Relaxed structures from a DFT study of B on N's site in YAl3N4 (Cm)

They can include metastable forms and reference structures, such as a clean host or a free molecule. Learned potentials proposed many of the starting structures, and made any amorphous part.

A periodic cell (Al54BN71Y18, charge +1, atomic moments summing to 0.6 μB), relaxed in r2SCAN:
144
Lattice="-6.4205 -3.2708 -10.0826 -5.9223 -11.4476 0.0128 -11.8446 6.5415 0.0256" pbc="T T T"
Y -12.335 -4.887 -10.067
Y -24.064 -8.192 -10.031
Y -18.268 -3.349 -10.044
Y -18.361 -9.645 -9.929
Y -18.355 -6.7 -9.905
B -20.467 -8.183 -8.888
N -12.21 -3.216 -8.754
N -12.274 -13.062 -8.732
N -12.181 -9.819 -8.726
N -12.189 -6.544 -8.738
N -18.109 -5.007 -8.692
N -18.132 -1.683 -8.719
N -12.197 0.117 -8.719
N -18.207 1.584 -8.717
N -15.399 -9.835 -8.586
N -9.524 -8.186 -8.615
N -15.405 -6.522 -8.578
N -21.373 -4.945 -8.564
N -9.561 -4.903 -8.616
N -15.462 -3.27 -8.593
N -9.56 -1.625 -8.611
N -15.465 0.025 -8.572
N -21.732 -8.189 -8.373
Al -16.276 -8.18 -8.08
Al -10.484 -9.813 -7.982
Al -10.493 -6.552 -7.991
Al -16.389 -4.911 -7.954
Al -10.512 -3.259 -7.993
Al -16.434 -1.648 -7.971
Al -10.475 0.016 -7.974
Al -10.636 -12.998 -7.901
Al -16.571 1.534 -7.886
Al -13.643 -9.833 -7.596
Al -13.64 -6.533 -7.605
Al -19.602 -4.92 -7.577
Al -7.824 -4.914 -7.623
Al -13.679 -3.253 -7.634
Al -19.614 -1.646 -7.599
Al -7.811 -1.639 -7.622
Al -13.681 0.016 -7.6
Al -18.858 -8.183 -7.224
N -13.538 -4.888 -6.659
N -13.563 -11.453 -6.609
N -13.576 -8.181 -6.621
N -7.679 -6.559 -6.625
N -19.477 -3.287 -6.613
N -7.667 -3.274 -6.628
N -13.54 -1.62 -6.644
N -19.372 -6.504 -6.541
N -13.459 1.591 -6.545
N -17.13 -8.181 -6.205
N -11.056 -9.825 -6.113
N -11.079 -6.555 -6.128
N -16.924 -4.863 -6.076
N -11.058 -3.274 -6.129
N -17 -1.619 -6.1
N -5.18 -1.623 -6.072
N -10.999 -0.029 -6.101
N -17.05 1.606 -6.05
Al -11.962 -11.439 -5.561
Al -11.951 -8.195 -5.6
Al -6.077 -6.558 -5.573
Al -11.937 -4.906 -5.628
Al -17.863 -3.252 -5.58
Al -6.067 -3.274 -5.579
Al -11.928 -1.642 -5.612
Al -17.829 -6.418 -5.472
Al -11.916 1.51 -5.479
Y -15.148 -8.208 -5.089
Y -15.073 1.657 -5.052
Y -9.128 -9.806 -5.01
Y -20.972 -6.541 -5.027
Y -9.174 -6.538 -5.007
Y -14.982 -4.887 -5.012
Y -9.156 -3.289 -5
Y -15.055 -1.599 -5.045
Y -9.09 -0.042 -4.977
N -8.987 -11.463 -3.676
N -9.017 -8.167 -3.658
N -14.909 -6.595 -3.74
N -14.895 -3.225 -3.699
N -14.917 0.036 -3.68
N -9.001 1.657 -3.698
N -14.914 3.275 -3.687
N -12.215 -8.215 -3.589
N -12.261 -4.908 -3.594
N -9.043 -4.915 -3.629
N -18.184 -3.257 -3.551
N -9.01 -1.679 -3.624
N -12.22 -1.599 -3.595
N -6.35 -0.008 -3.558
N -18.147 -6.535 -3.527
N -6.351 -6.544 -3.55
N -6.341 -3.283 -3.549
N -12.218 1.635 -3.529
Al -13.166 -6.619 -3.022
Al -13.155 -3.2 -3.003
Al -7.313 -8.166 -2.93
Al -19.132 -4.895 -2.891
Al -7.322 -4.91 -2.917
Al -7.297 -1.66 -2.909
Al -13.217 0.011 -2.925
Al -7.292 1.635 -2.947
Al -13.216 3.272 -2.929
Al -16.38 -6.563 -2.597
Al -4.549 -3.272 -2.581
Al -16.409 -3.238 -2.618
Al -16.408 0.016 -2.57
Al -4.56 -0.012 -2.583
Al -10.489 -8.185 -2.537
Al -10.526 -4.91 -2.522
Al -10.497 -1.642 -2.527
Al -10.456 1.634 -2.549
N -16.225 -4.898 -1.675
N -10.344 -9.838 -1.579
N -4.441 -4.905 -1.595
N -16.281 -1.632 -1.592
N -4.418 -1.637 -1.6
N -10.352 0.009 -1.567
N -10.35 3.284 -1.587
N -10.456 -6.552 -1.499
N -10.456 -3.272 -1.488
N -13.719 -6.623 -1.203
N -13.702 -3.179 -1.185
N -7.886 -8.167 -1.069
N -7.899 -4.91 -1.054
N -13.771 0.01 -1.061
N -1.861 0.002 -1.054
N -7.852 1.628 -1.073
N -13.786 3.268 -1.074
Al -14.499 -4.896 -0.981
N -7.864 -1.65 -1.046
Al -2.827 -4.907 -0.571
Al -14.659 -1.629 -0.596
Al -2.799 -1.626 -0.566
Al -8.732 3.268 -0.599
Al -8.726 -9.827 -0.547
Al -8.786 -6.547 -0.546
Al -8.777 -3.268 -0.538
Al -8.734 -0.003 -0.545
Y -5.949 -8.165 -0.011
Y -5.95 -4.907 0.009
Y -5.914 1.719 0.01
Y -11.867 3.224 0.008

A periodic cell (Al54BN71Y18, charge +3, atomic moments summing to 0.6 μB), relaxed in r2SCAN:
144
Lattice="-6.4205 -3.2708 -10.0826 -5.9223 -11.4476 0.0128 -11.8446 6.5415 0.0256" pbc="T T T"
Y -18.215 -9.654 -9.86
Y -18.207 -6.704 -9.866
B -20.434 -8.178 -9.766
N -12.204 -13.061 -8.758
N -12.185 -9.784 -8.752
N -12.19 -6.521 -8.761
N -9.509 -8.186 -8.652
N -18.083 -4.959 -8.73
N -12.199 -3.236 -8.746
N -18.098 -1.683 -8.725
N -9.513 -1.637 -8.651
N -12.178 0.045 -8.742
N -18.13 1.602 -8.75
N -15.409 -9.838 -8.636
N -21.472 -8.18 -8.555
N -15.404 -6.507 -8.621
N -21.376 -4.908 -8.582
N -9.518 -4.912 -8.65
N -15.424 -3.255 -8.608
N -15.448 0.004 -8.58
Al -10.531 -13.043 -7.972
Al -10.48 -9.801 -8.013
Al -10.469 -6.545 -8.046
Al -16.368 -4.875 -7.984
Al -10.47 -3.268 -8.032
Al -16.4 -1.639 -7.969
Al -10.449 -0.024 -8.01
Al -16.462 1.595 -7.964
Al -16.064 -8.178 -7.913
Al -7.752 -4.911 -7.655
Al -7.75 -1.655 -7.654
Al -13.624 -9.842 -7.61
Al -19.72 -8.181 -7.646
Al -13.628 -6.501 -7.626
Al -19.605 -4.901 -7.646
Al -13.674 -3.241 -7.638
Al -19.596 -1.646 -7.633
Al -13.677 -0.002 -7.633
N -19.417 -6.574 -6.731
N -7.613 -6.561 -6.661
N -19.472 -3.291 -6.654
N -7.607 -3.28 -6.66
N -13.477 1.677 -6.714
N -13.536 -11.466 -6.64
N -13.623 -8.17 -6.636
N -13.57 -4.878 -6.601
N -13.561 -1.61 -6.603
N -16.862 -8.173 -6.176
N -11.07 -6.548 -6.177
N -11.027 -3.258 -6.161
N -11.012 0.004 -6.16
N -11.051 -9.81 -6.147
N -16.928 -4.903 -6.113
N -16.911 -1.646 -6.09
N -5.095 -1.631 -6.122
N -16.962 1.625 -6.108
Al -11.921 -8.191 -5.672
Al -17.833 -6.562 -5.69
Al -11.892 -4.889 -5.7
Al -11.896 -1.612 -5.666
Al -11.879 1.644 -5.66
Al -11.921 -11.456 -5.605
Al -17.868 -3.258 -5.642
Al -5.993 -3.274 -5.617
Al -17.846 -0.013 -5.594
Y -9.137 -6.513 -5.076
Y -15.006 1.566 -5.086
Y -9.112 -9.813 -5.041
Y -20.895 -6.561 -5.041
Y -15.037 -4.897 -4.982
Y -9.098 -3.249 -5.046
Y -9.098 0.038 -5.038
Y -14.989 -8.054 -4.904
Y -15.003 -1.763 -4.946
N -8.925 -11.467 -3.708
N -8.996 -8.14 -3.724
N -18.174 -6.626 -3.693
N -8.956 -4.894 -3.7
N -18.191 -3.209 -3.654
N -8.959 -1.612 -3.692
N -14.886 -0.071 -3.709
N -8.96 1.703 -3.703
N -14.915 3.209 -3.746
N -12.181 -8.195 -3.609
N -6.295 -6.534 -3.586
N -12.089 -4.895 -3.615
N -6.301 -3.264 -3.582
N -12.152 -1.609 -3.602
N -6.3 0.018 -3.582
N -12.212 1.61 -3.604
N -14.723 -6.388 -3.393
N -14.729 -3.409 -3.397
Al -12.878 -6.547 -3.06
Al -12.887 -3.246 -3.074
Al -7.3 -8.126 -2.993
Al -7.252 -4.895 -2.975
Al -7.25 -1.625 -2.961
Al -13.223 3.203 -2.989
Al -19.059 -4.91 -2.93
Al -13.181 -0.022 -2.95
Al -7.252 1.646 -2.944
Al -10.411 -8.197 -2.561
Al -16.55 -6.62 -2.643
Al -4.524 -3.29 -2.623
Al -16.552 -3.19 -2.642
Al -10.399 -1.595 -2.554
Al -16.377 -0.012 -2.583
Al -4.506 -0.02 -2.624
Al -10.451 1.652 -2.583
Al -10.369 -4.89 -2.542
N -16.534 -4.907 -1.926
Al -14.693 -4.904 -1.915
N -10.301 -9.842 -1.62
N -10.454 -6.539 -1.564
N -4.412 -4.935 -1.628
N -10.43 -3.245 -1.554
N -16.275 -1.669 -1.587
N -4.379 -1.65 -1.64
N -10.309 0.045 -1.596
N -10.342 3.307 -1.603
N -7.878 -8.16 -1.128
N -7.895 -4.893 -1.104
N -7.841 -1.604 -1.088
N -13.765 -0.105 -1.085
N -1.815 -0.015 -1.089
N -7.83 1.743 -1.078
N -13.763 3.223 -1.123
N -13.91 -6.212 -0.702
N -13.91 -3.6 -0.703
Al -8.685 -9.848 -0.589
Al -8.751 -6.542 -0.588
Al -8.729 -3.232 -0.577
Al -2.761 -1.643 -0.611
Al -8.703 0.059 -0.558
Al -14.651 1.586 -0.575
Al -14.688 -1.734 -0.487
Al -8.756 3.371 -0.49
Y -5.964 -8.154 -0.014
Y -17.583 -4.913 0.019
Y -5.936 -4.888 -0.031
Y -5.882 -1.605 -0.029
Y -11.824 -0.049 -0.002
Y -5.876 1.683 -0.024
Y -11.869 3.227 0.007

A periodic cell (Al54BN71Y18, charge +6), relaxed in r2SCAN:
144
Lattice="-6.4205 -3.2708 -10.0826 -5.9223 -11.4476 0.0128 -11.8446 6.5415 0.0256" pbc="T T T"
Y -18.131 -9.664 -9.765
B -20.689 -8.179 -9.837
Y -18.117 -6.688 -9.775
N -12.185 -13.076 -8.765
N -12.191 -9.794 -8.804
N -12.199 -6.522 -8.798
N -12.204 -3.237 -8.752
N -12.188 0.043 -8.753
N -15.498 -9.812 -8.673
N -9.511 -8.183 -8.657
N -18.09 -4.957 -8.728
N -9.513 -4.914 -8.665
N -18.103 -1.683 -8.716
N -9.512 -1.639 -8.673
N -18.112 1.609 -8.744
N -15.475 -6.527 -8.639
N -21.375 -4.891 -8.559
N -15.431 -3.258 -8.61
N -15.453 -0.019 -8.559
N -21.41 -8.181 -8.515
Al -10.471 -6.547 -8.083
Al -10.492 -9.785 -8.044
Al -16.353 -4.857 -7.965
Al -10.466 -3.273 -8.048
Al -10.428 -0.041 -8.011
Al -10.552 -12.984 -7.949
Al -16.412 -1.655 -7.948
Al -16.481 1.53 -7.93
Al -15.664 -8.183 -7.673
Al -7.749 -4.915 -7.652
Al -13.681 -3.226 -7.651
Al -7.746 -1.68 -7.667
Al -13.565 -9.902 -7.626
Al -13.596 -6.445 -7.648
Al -19.628 -4.866 -7.647
Al -19.6 -1.641 -7.625
Al -13.703 -0.036 -7.645
Al -19.928 -8.181 -7.379
N -19.367 -6.581 -6.768
N -13.431 1.68 -6.759
N -13.546 -11.494 -6.656
N -13.798 -8.174 -6.739
N -7.588 -3.286 -6.663
N -7.613 -6.557 -6.649
N -13.588 -4.863 -6.602
N -19.478 -3.293 -6.633
N -13.562 -1.604 -6.597
N -11.125 -9.804 -6.198
N -16.812 -8.17 -6.155
N -11.131 -6.563 -6.221
N -11.017 -3.255 -6.179
N -11.001 0.01 -6.185
N -16.923 -4.897 -6.113
N -16.91 -1.65 -6.074
N -5.066 -1.625 -6.109
N -16.925 1.616 -6.085
Al -11.956 -8.196 -5.712
Al -17.78 -6.562 -5.676
Al -11.886 -4.876 -5.742
Al -11.88 -1.603 -5.685
Al -11.934 -11.469 -5.603
Al -17.873 -3.252 -5.621
Al -5.976 -3.281 -5.61
Al -17.847 -0.02 -5.57
Al -11.827 1.648 -5.646
Y -9.175 -9.79 -5.073
Y -9.179 -6.506 -5.1
Y -20.87 -6.528 -5.007
Y -15.036 -4.911 -4.97
Y -9.087 -3.259 -5.05
Y -9.095 0.013 -5.035
Y -14.97 1.525 -5.049
Y -15.008 -1.778 -4.933
Y -14.963 -8.049 -4.788
N -14.887 3.209 -3.769
N -8.92 -11.425 -3.721
N -12.187 -8.219 -3.683
N -8.991 -8.131 -3.748
N -18.139 -6.606 -3.691
N -8.957 -4.909 -3.694
N -8.945 -1.632 -3.688
N -14.862 -0.104 -3.689
N -8.946 1.671 -3.691
N -6.276 -6.542 -3.571
N -12.025 -4.889 -3.644
N -6.288 -3.277 -3.589
N -18.148 -3.212 -3.63
N -12.1 -1.584 -3.632
N -6.293 0.007 -3.595
N -12.199 1.61 -3.617
N -14.649 -3.424 -3.36
N -14.633 -6.359 -3.326
Al -12.775 -6.546 -3.151
Al -12.8 -3.231 -3.201
Al -7.294 -8.126 -3.012
Al -7.245 -4.905 -2.992
Al -7.235 -1.642 -2.968
Al -13.199 3.205 -2.99
Al -19.058 -4.88 -2.947
Al -13.155 -0.037 -2.941
Al -7.235 1.62 -2.944
Al -10.39 -8.218 -2.575
Al -16.529 -6.591 -2.598
Al -4.51 -3.302 -2.64
Al -16.515 -3.196 -2.607
Al -10.377 -1.579 -2.552
Al -16.36 -0.027 -2.568
Al -4.504 -0.027 -2.636
Al -10.44 1.649 -2.574
Al -10.349 -4.884 -2.522
Al -14.6 -4.893 -1.956
N -16.448 -4.897 -1.869
N -4.362 -1.658 -1.672
N -10.313 -9.85 -1.641
N -4.391 -4.939 -1.639
N -16.235 -1.68 -1.565
N -10.294 0.052 -1.592
N -10.311 3.315 -1.601
N -10.525 -6.565 -1.544
N -10.467 -3.226 -1.51
N -7.897 -8.161 -1.145
N -7.931 -4.897 -1.117
N -7.835 -1.608 -1.089
N -13.739 -0.118 -1.074
N -1.825 -0.012 -1.115
N -7.814 1.75 -1.075
N -13.741 3.221 -1.133
Al -8.695 -9.851 -0.609
Al -8.752 -6.551 -0.604
Al -8.717 -3.224 -0.579
Al -2.755 -1.653 -0.632
Al -8.689 0.058 -0.555
Al -14.638 1.586 -0.58
N -13.901 -6.165 -0.533
N -13.898 -3.652 -0.534
Al -8.745 3.358 -0.456
Al -14.674 -1.721 -0.448
Y -5.946 -4.887 -0.078
Y -5.862 -1.594 -0.056
Y -5.972 -8.179 -0.046
Y -17.634 -4.922 0.002
Y -11.804 -0.036 -0.006
Y -5.862 1.67 -0.038
Y -11.856 3.224 0.011

A periodic cell (Al54BN71Y18, charge +5, atomic moments summing to 0.6 μB), relaxed in r2SCAN:
144
Lattice="-6.4205 -3.2708 -10.0826 -5.9223 -11.4476 0.0128 -11.8446 6.5415 0.0256" pbc="T T T"
Y -18.198 -9.681 -9.836
B -20.689 -8.18 -9.819
Y -18.195 -6.673 -9.844
N -12.189 -13.083 -8.766
N -12.207 -9.8 -8.797
N -12.213 -6.528 -8.797
N -12.214 -3.248 -8.75
N -15.487 -9.821 -8.67
N -9.525 -8.19 -8.657
N -18.105 -4.953 -8.729
N -9.523 -4.919 -8.664
N -18.112 -1.672 -8.714
N -9.524 -1.641 -8.674
N -12.202 0.039 -8.749
N -18.115 1.619 -8.744
N -15.471 -6.524 -8.64
N -21.385 -4.898 -8.557
N -15.442 -3.256 -8.61
N -15.457 -0.012 -8.556
N -21.397 -8.183 -8.493
Al -10.485 -6.553 -8.083
Al -10.541 -13.015 -7.952
Al -10.505 -9.798 -8.041
Al -16.382 -4.866 -7.976
Al -10.475 -3.277 -8.049
Al -16.419 -1.644 -7.951
Al -10.457 -0.034 -8.015
Al -16.469 1.559 -7.933
Al -15.742 -8.183 -7.703
Al -13.63 -6.457 -7.66
Al -7.753 -4.912 -7.653
Al -7.753 -1.678 -7.67
Al -13.611 -9.898 -7.642
Al -19.624 -4.879 -7.633
Al -13.695 -3.233 -7.65
Al -19.612 -1.64 -7.627
Al -13.697 -0.024 -7.626
Al -19.743 -8.184 -7.488
N -13.557 -11.49 -6.662
N -13.801 -8.177 -6.728
N -19.4 -6.563 -6.718
N -7.627 -6.556 -6.654
N -7.609 -3.284 -6.663
N -13.461 1.659 -6.7
N -13.6 -4.874 -6.611
N -19.488 -3.284 -6.638
N -13.574 -1.616 -6.597
N -11.125 -9.809 -6.193
N -11.136 -6.569 -6.222
N -11.031 -3.26 -6.182
N -11.012 0.005 -6.177
N -16.842 -8.171 -6.147
N -16.936 -4.894 -6.113
N -16.924 -1.648 -6.078
N -5.098 -1.629 -6.116
N -16.957 1.619 -6.091
Al -11.901 -4.885 -5.757
Al -11.974 -8.203 -5.726
Al -17.813 -6.554 -5.667
Al -11.893 -1.607 -5.691
Al -11.946 -11.47 -5.612
Al -17.886 -3.252 -5.625
Al -5.996 -3.28 -5.614
Al -17.859 -0.016 -5.579
Al -11.857 1.638 -5.634
Y -9.176 -9.809 -5.073
Y -9.188 -6.514 -5.104
Y -9.106 -3.26 -5.055
Y -15.007 1.546 -5.056
Y -20.903 -6.551 -5.023
Y -15.054 -4.9 -4.982
Y -9.105 0.018 -5.041
Y -15.019 -1.775 -4.941
Y -14.988 -8.055 -4.804
N -8.999 -8.141 -3.754
N -8.929 -11.444 -3.723
N -12.199 -8.22 -3.685
N -18.154 -6.615 -3.679
N -12.044 -4.893 -3.666
N -8.961 -4.912 -3.715
N -8.958 -1.629 -3.696
N -14.877 -0.096 -3.697
N -8.962 1.673 -3.688
N -14.901 3.208 -3.748
N -6.29 -6.542 -3.577
N -6.301 -3.276 -3.587
N -18.173 -3.214 -3.637
N -12.119 -1.588 -3.636
N -6.309 0.007 -3.595
N -12.206 1.606 -3.597
N -14.671 -3.422 -3.373
N -14.662 -6.363 -3.347
Al -12.806 -6.546 -3.179
Al -12.822 -3.238 -3.218
Al -7.306 -8.128 -3.011
Al -7.258 -4.906 -2.996
Al -7.252 -1.641 -2.969
Al -13.212 3.201 -2.982
Al -19.07 -4.894 -2.945
Al -13.173 -0.034 -2.942
Al -7.25 1.622 -2.942
Al -10.405 -8.216 -2.586
Al -16.544 -6.601 -2.602
Al -4.524 -3.299 -2.633
Al -16.536 -3.195 -2.619
Al -10.391 -1.589 -2.557
Al -16.373 -0.024 -2.575
Al -4.514 -0.025 -2.643
Al -10.455 1.643 -2.569
Al -10.355 -4.89 -2.545
Al -14.631 -4.897 -1.954
N -16.479 -4.899 -1.889
N -4.376 -1.653 -1.666
N -10.326 -9.847 -1.643
N -10.513 -6.558 -1.576
N -4.409 -4.94 -1.635
N -16.258 -1.678 -1.574
N -10.31 0.04 -1.59
N -10.33 3.309 -1.596
N -10.465 -3.246 -1.542
N -7.905 -8.163 -1.146
N -7.94 -4.899 -1.124
N -7.853 -1.61 -1.092
N -13.761 -0.124 -1.074
N -1.843 -0.013 -1.112
N -7.83 1.749 -1.073
N -13.758 3.217 -1.122
Al -8.71 -9.849 -0.608
Al -8.769 -6.551 -0.608
N -13.947 -6.168 -0.558
N -13.951 -3.65 -0.559
Al -8.74 -3.231 -0.585
Al -2.77 -1.654 -0.626
Al -8.708 0.054 -0.553
Al -14.654 1.582 -0.577
Al -8.766 3.359 -0.453
Al -14.7 -1.728 -0.45
Y -5.966 -4.895 -0.069
Y -5.881 -1.603 -0.058
Y -5.981 -8.183 -0.042
Y -17.64 -4.921 -0.007
Y -11.824 -0.031 0.003
Y -5.877 1.665 -0.028
Y -11.869 3.234 0.019

A periodic cell (Al27BN35Y9, charge +6), relaxed in r2SCAN:
72
Lattice="0 -9.8123 0 9.1326 0 5.0285 -8.6343 -4.9061 5.0669" pbc="T T T"
Y 0.204 -9.799 0.171
N 0.036 -4.916 1.319
N 0.016 -1.748 1.344
N 0.122 -8.087 1.384
Al 1.797 -8.053 2.111
Al 1.718 -4.948 2.066
Al 1.706 -1.752 2.086
Al -1.383 -8.176 2.418
Al 4.17 -9.828 2.453
Al -1.39 -4.882 2.468
Al -1.392 -1.656 2.535
N 4.833 -8.271 3.133
N 4.959 -1.601 3.214
N -1.168 -9.806 3.417
N 4.616 -4.9 3.408
N -1.34 -6.59 3.526
N -1.341 -3.291 3.575
N 1.205 -4.896 3.918
N 1.352 -1.664 3.949
N -4.6 -9.756 3.956
N 1.36 -8.139 3.971
N -4.59 -6.523 3.968
N -4.555 -3.286 4.032
Al -5.537 -4.878 4.348
Al 0.477 -9.803 4.419
Al -5.556 -8.167 4.417
Al 6.419 -8.137 4.354
Al 0.398 -6.541 4.433
Al -5.482 -11.404 4.49
Al 6.195 -4.949 4.478
Al 0.367 -3.257 4.463
Al 6.536 -1.348 4.725
Y -2.644 -9.603 4.978
Y 3.364 -8.132 4.963
Y 3.364 -1.646 4.978
Y -2.726 -6.246 5.079
Y 3.105 -4.873 5.071
Y -2.676 -13.068 5.325
N -2.587 -11.276 6.304
N 3.37 -9.795 6.287
N -5.963 -8.21 6.437
N 6.026 -8.16 6.393
N 0.162 -6.483 6.446
N 3.42 -6.539 6.358
N -5.978 -4.95 6.431
N 3.413 -3.201 6.382
N 0.074 -13.005 6.486
N -5.843 -11.411 6.507
N 6.02 -11.388 6.524
N 0.137 -9.772 6.453
N -2.58 -7.952 6.545
N 6.034 -4.86 6.458
Al -0.589 -8.133 6.995
Al -0.85 -11.332 7.091
Al 5.045 -9.759 7.115
Al 5.12 -6.528 7.081
Al 5.107 -3.249 7.162
Al -4.378 -8.406 7.322
Al -4.111 -11.395 7.408
Al 1.928 -9.798 7.442
Al 1.965 -6.593 7.443
Al -0.112 -4.844 7.424
Al 1.946 -12.917 7.461
B -2.566 -7.381 7.88
N 1.841 -4.862 8.304
N 1.95 -8.163 8.447
N 2.046 -11.378 8.484
N -1.567 -7.89 8.821
N -1.473 -11.346 8.922
N -1.218 -14.618 8.993
Y 0.47 -11.446 10.035
Y 0.392 -8.219 10.027

A periodic cell (Al27BN35Y9, charge +6), relaxed in HSE06:
72
Lattice="0 -9.8123 0 9.1326 0 5.0285 -8.6343 -4.9061 5.0669" pbc="T T T"
Y -0.022 -6.522 0.033
Y -0.022 -3.294 0.032
N 0.193 -8.148 1.391
N 0.159 -4.908 1.404
N 0.189 -1.67 1.392
N 2.788 -9.814 1.545
Al 1.846 -4.905 2.142
Al 1.845 -8.052 2.19
Al 1.841 -1.761 2.191
Al -1.276 -11.403 2.494
Al -1.275 -8.227 2.489
Al -1.254 -4.908 2.553
Al 4.212 -9.814 2.747
N 4.782 -8.219 3.37
N 4.777 -1.594 3.383
N -1.103 -9.814 3.479
N -1.361 -6.588 3.538
N 4.664 -4.906 3.509
N -1.362 -3.234 3.542
N -4.628 -9.81 3.983
N 1.22 -4.905 4.015
N 1.426 -8.136 4.06
N 1.42 -1.675 4.06
Al 6.462 -8.229 4.352
Al 6.357 -4.906 4.371
Al 6.459 -1.584 4.357
Al 0.509 -9.811 4.538
Al 0.381 -6.578 4.474
N -4.831 -6.159 4.479
N -4.831 -3.651 4.483
Al 0.378 -3.235 4.476
Al -5.543 -11.476 4.637
Al -5.544 -8.142 4.636
Y -2.666 -9.806 4.992
Y 3.143 -4.908 5.085
Y 3.382 -8.074 5.16
Y -8.349 -4.91 5.163
Y 3.37 -1.742 5.163
Y -2.638 -13.189 5.321
Y -2.63 -6.421 5.318
B -5.164 -4.905 5.27
N 3.386 -9.813 6.335
N -2.593 -11.452 6.366
N -2.594 -8.158 6.369
N 6.109 -8.237 6.418
N 0.063 -6.601 6.449
N 6.112 -1.577 6.424
N 0.14 -9.809 6.539
N 6.21 -4.908 6.459
N 0.065 -3.208 6.452
N -5.81 -11.413 6.607
N -5.811 -8.21 6.608
N 3.581 -6.396 6.696
N 3.582 -3.423 6.697
Al 5.454 -6.57 6.894
Al 5.455 -3.245 6.892
Al -0.852 -11.381 7.13
Al 5.088 -9.814 7.14
Al -0.854 -8.237 7.132
Al -0.129 -4.905 7.366
Al 1.815 -12.912 7.459
Al -4.071 -11.404 7.509
Al 1.925 -9.811 7.531
Al -4.071 -8.217 7.512
Al 1.814 -6.714 7.454
N 1.691 -4.907 8.091
Al 3.621 -4.908 8.084
N 2.038 -11.44 8.534
N 2.035 -8.183 8.534
N -1.218 -4.908 8.913
N -1.418 -11.445 8.961
N -1.419 -8.178 8.963

A periodic cell (Al27BN35Y9, charge +5, net moment 1 μB), relaxed in HSE06:
72
Lattice="0 -9.8123 0 9.1326 0 5.0285 -8.6343 -4.9061 5.0669" pbc="T T T"
Y -0.017 -6.532 0.04
Y -0.017 -3.283 0.039
N 0.205 -8.161 1.394
N 0.177 -4.908 1.391
N 0.202 -1.655 1.393
N 2.811 -9.814 1.571
Al 1.858 -4.906 2.144
Al 1.866 -8.086 2.196
Al 1.864 -1.726 2.195
Al -1.267 -11.403 2.497
Al -1.266 -8.225 2.495
Al -1.238 -4.908 2.541
Al 4.428 -9.812 2.623
N 4.773 -8.204 3.429
N 4.771 -1.607 3.434
N -1.119 -9.813 3.492
N -1.337 -6.572 3.514
N 4.672 -4.907 3.514
N -1.335 -3.246 3.515
N -4.633 -9.809 4
N 1.229 -4.905 4.014
N 1.402 -8.141 4.059
N 1.397 -1.668 4.057
Al 6.453 -8.228 4.369
Al 6.365 -4.907 4.368
Al 6.452 -1.584 4.372
Al 0.492 -9.811 4.543
Al 0.376 -6.575 4.476
N -4.872 -6.16 4.463
N -4.875 -3.65 4.465
Al 0.374 -3.236 4.476
Al -5.554 -11.48 4.644
Al -5.554 -8.139 4.643
Y -2.674 -9.809 5.023
Y 3.354 -8.102 5.146
Y -8.337 -4.909 5.15
Y 3.15 -4.909 5.08
Y 3.344 -1.714 5.146
Y -2.697 -3.362 5.247
Y -2.685 -6.438 5.255
B -5.159 -4.905 5.289
N -2.592 -11.461 6.382
N 3.383 -9.815 6.363
N -2.593 -8.157 6.384
N 6.117 -8.237 6.44
N 6.12 -1.577 6.445
N 0.131 -9.81 6.545
N 0.078 -6.607 6.451
N 6.21 -4.908 6.451
N 0.082 -3.201 6.452
N -5.803 -11.423 6.618
N -5.804 -8.201 6.618
N 3.573 -6.402 6.679
N 3.575 -3.416 6.679
Al 5.441 -6.57 6.87
Al 5.442 -3.245 6.865
Al -0.862 -11.396 7.13
Al -0.863 -8.225 7.132
Al 5.086 -9.814 7.154
Al 1.806 -12.913 7.447
Al 1.804 -6.712 7.444
Al -0.174 -4.904 7.352
Al -4.052 -11.421 7.531
Al 1.914 -9.812 7.538
Al -4.053 -8.202 7.533
N 1.679 -4.906 8.073
Al 3.601 -4.908 8.085
N 2.032 -11.444 8.538
N 2.029 -8.18 8.536
N -1.214 -4.906 8.946
N -1.41 -11.447 8.974
N -1.411 -8.176 8.976

A periodic cell (Al27BN35Y9, charge +4), relaxed in HSE06:
72
Lattice="0 -9.8123 0 9.1326 0 5.0285 -8.6343 -4.9061 5.0669" pbc="T T T"
Y -0.016 -6.537 0.043
Y -0.017 -3.279 0.043
N 0.199 -8.162 1.397
N 0.188 -4.908 1.381
N 0.197 -1.654 1.395
N 2.774 -9.813 1.574
Al 1.868 -4.905 2.142
Al 1.873 -8.112 2.196
Al 1.871 -1.699 2.195
Al -1.268 -11.406 2.499
Al -1.269 -8.224 2.497
Al -1.229 -4.909 2.531
N -1.133 -9.814 3.498
N 4.77 -8.205 3.455
N -1.316 -6.561 3.496
N 4.674 -4.908 3.519
N -1.314 -3.258 3.497
N 4.771 -1.605 3.455
N -4.642 -9.809 4.008
N 1.236 -4.905 4.012
N 1.386 -8.146 4.058
N 1.382 -1.662 4.055
Al 6.448 -8.231 4.376
N -4.878 -6.171 4.441
Al 6.365 -4.907 4.372
N -4.879 -3.639 4.441
Al 6.447 -1.58 4.378
Al 0.478 -9.811 4.547
Al 0.373 -6.574 4.475
Al 0.372 -3.238 4.478
Al -5.559 -11.489 4.643
Al -5.557 -8.13 4.642
Y -2.684 -9.81 5.041
Y 3.345 -8.112 5.129
Y 3.15 -4.908 5.085
Y 3.336 -1.703 5.127
Y -2.736 -13.146 5.198
Y -2.721 -6.471 5.209
Y -8.287 -4.908 5.157
B -5.076 -4.906 5.346
N -2.593 -11.456 6.395
N 3.378 -9.814 6.376
N -2.595 -8.166 6.398
N 0.091 -13.01 6.456
N 6.115 -8.236 6.458
N 0.084 -6.611 6.453
N 6.201 -4.908 6.451
N 6.117 -1.576 6.463
N -5.8 -11.431 6.621
N 0.126 -9.81 6.553
N -5.801 -8.191 6.622
N 3.564 -6.409 6.668
N 3.567 -3.407 6.665
Al 5.426 -6.571 6.875
Al 5.426 -3.243 6.87
Al -0.871 -11.405 7.13
Al -0.872 -8.219 7.133
Al 5.079 -9.813 7.164
Al 1.803 -12.913 7.435
Al 1.798 -6.71 7.435
Al -0.209 -4.905 7.351
Al -4.042 -11.439 7.548
Al 1.909 -9.812 7.541
Al -4.044 -8.187 7.551
Al -4.057 -4.903 7.56
N 1.674 -4.905 8.062
Al 3.586 -4.907 8.113
N 2.026 -11.448 8.538
N 2.024 -8.177 8.537
N -1.407 -11.447 8.982
N -1.409 -8.176 8.984
N -1.198 -4.906 8.979
